Relaxed crystal structures

RbNbOI4 (C2), relaxed in optB86b-vdW:
{"group": "C2", "cell": {"a": 14.379, "b": 4.078, "c": 8.386, "beta": 107.3}, "sites": [["Rb", "2a", 0, 0, 0], ["Nb", "2b", 0, 0.5683, 0.5], ["O", "2b", 0, 0.0054, 0.5], ["I", "4c", 0.1432, 0.4971, 0.3409], ["I", "4c", 0.1474, 0.4985, 0.8042]]}

InOI (Pmmn), relaxed in optB86b-vdW:
{"group": "Pmmn", "origin": 2, "cell": {"a": 4.063, "b": 3.837, "c": 9.412}, "sites": [["In", "2b", 0.25, 0.75, 0.1054], ["O", "2a", 0.25, 0.25, 0.9719], ["I", "2a", 0.25, 0.25, 0.3354]]}

ScOI (P4/nmm), relaxed in optB86b-vdW:
{"group": "P4/nmm", "origin": 2, "cell": {"a": 3.714, "c": 9.041}, "sites": [["Sc", "2c", 0.25, 0.25, 0.1086], ["O", "2a", 0.75, 0.25, 0], ["I", "2c", 0.25, 0.25, 0.6834]]}

ScOI (P4/nmm), relaxed in HSE06+D3:
{"group": "P4/nmm", "origin": 2, "cell": {"a": 3.675, "c": 8.792}, "sites": [["Sc", "2c", 0.25, 0.25, 0.1111], ["O", "2a", 0.75, 0.25, 0], ["I", "2c", 0.25, 0.25, 0.6776]]}

WO2I2 (I4/mmm), relaxed in optB86b-vdW:
{"group": "I4/mmm", "cell": {"a": 3.803, "c": 17.042}, "sites": [["W", "2a", 0, 0, 0], ["O", "4c", 0, 0.5, 0], ["I", "4e", 0, 0, 0.1593]]}

TiOI2 (Imm2), relaxed in optB86b-vdW:
{"group": "Imm2", "cell": {"a": 14.03, "b": 3.897, "c": 3.808}, "sites": [["Ti", "2a", 0, 0, 0.047], ["O", "2a", 0, 0, 0.5003], ["I", "4c", 0.1428, 0.5, 0.9924]]}

Lu2ZrO2I4 (P3m1), relaxed in optB86b-vdW:
{"group": "P3m1", "cell": {"a": 3.814, "c": 17.902}, "sites": [["Lu", "1b", "1/3", "2/3", 0.0749], ["Lu", "1c", "2/3", "1/3", 0.9211], ["O", "1b", "1/3", "2/3", 0.9507], ["O", "1c", "2/3", "1/3", 0.0454], ["I", "1a", 0, 0, 0.1948], ["I", "1a", 0, 0, 0.8013], ["I", "1b", "1/3", "2/3", 0.3902], ["I", "1b", "1/3", "2/3", 0.6065], ["Zr", "1a", 0, 0, 0.4984]]}

Y2ZrO2I4 (P3m1), relaxed in optB86b-vdW:
{"group": "P3m1", "cell": {"a": 3.861, "c": 18.031}, "sites": [["Y", "1b", "1/3", "2/3", 0.078], ["Y", "1c", "2/3", "1/3", 0.9221], ["O", "1b", "1/3", "2/3", 0.9524], ["O", "1c", "2/3", "1/3", 0.0479], ["I", "1a", 0, 0, 0.1999], ["I", "1a", 0, 0, 0.801], ["I", "1b", "1/3", "2/3", 0.3977], ["I", "1b", "1/3", "2/3", 0.6104], ["Zr", "1a", 0, 0, 0.5041]]}

ScOI (R-3m), relaxed in optB86b-vdW:
{"group": "R-3m", "cell": {"a": 3.697, "c": 30.835}, "sites": [["Sc", "6c", 0, 0, 0.1253], ["O", "6c", 0, 0, 0.1928], ["I", "6c", 0, 0, 0.391]]}

ScOI (Pmmn), relaxed in vdW-DF-cx:
{"group": "Pmmn", "origin": 2, "cell": {"a": 3.964, "b": 3.686, "c": 9.323}, "sites": [["Sc", "2b", 0.25, 0.75, 0.0939], ["O", "2a", 0.25, 0.25, 0.9742], ["I", "2a", 0.25, 0.25, 0.3297]]}

AlOI (Pca21), relaxed in optB86b-vdW:
{"group": "Pca2_1", "cell": {"a": 5.791, "b": 9.317, "c": 5.068}, "sites": [["Al", "4a", 0.4028, 0.0811, 0.2815], ["O", "4a", 0.3712, 0.0289, 0.6257], ["I", "4a", 0.5031, 0.3318, 0.1713]]}

WO2I2 (Imm2), relaxed in HSE06+D3:
{"group": "Imm2", "cell": {"a": 16.458, "b": 3.747, "c": 3.933}, "sites": [["W", "2a", 0, 0, 0.049], ["O", "2a", 0, 0, 0.4896], ["O", "2b", 0, 0.5, 0.9914], ["I", "4c", 0.161, 0, 0.9676]]}
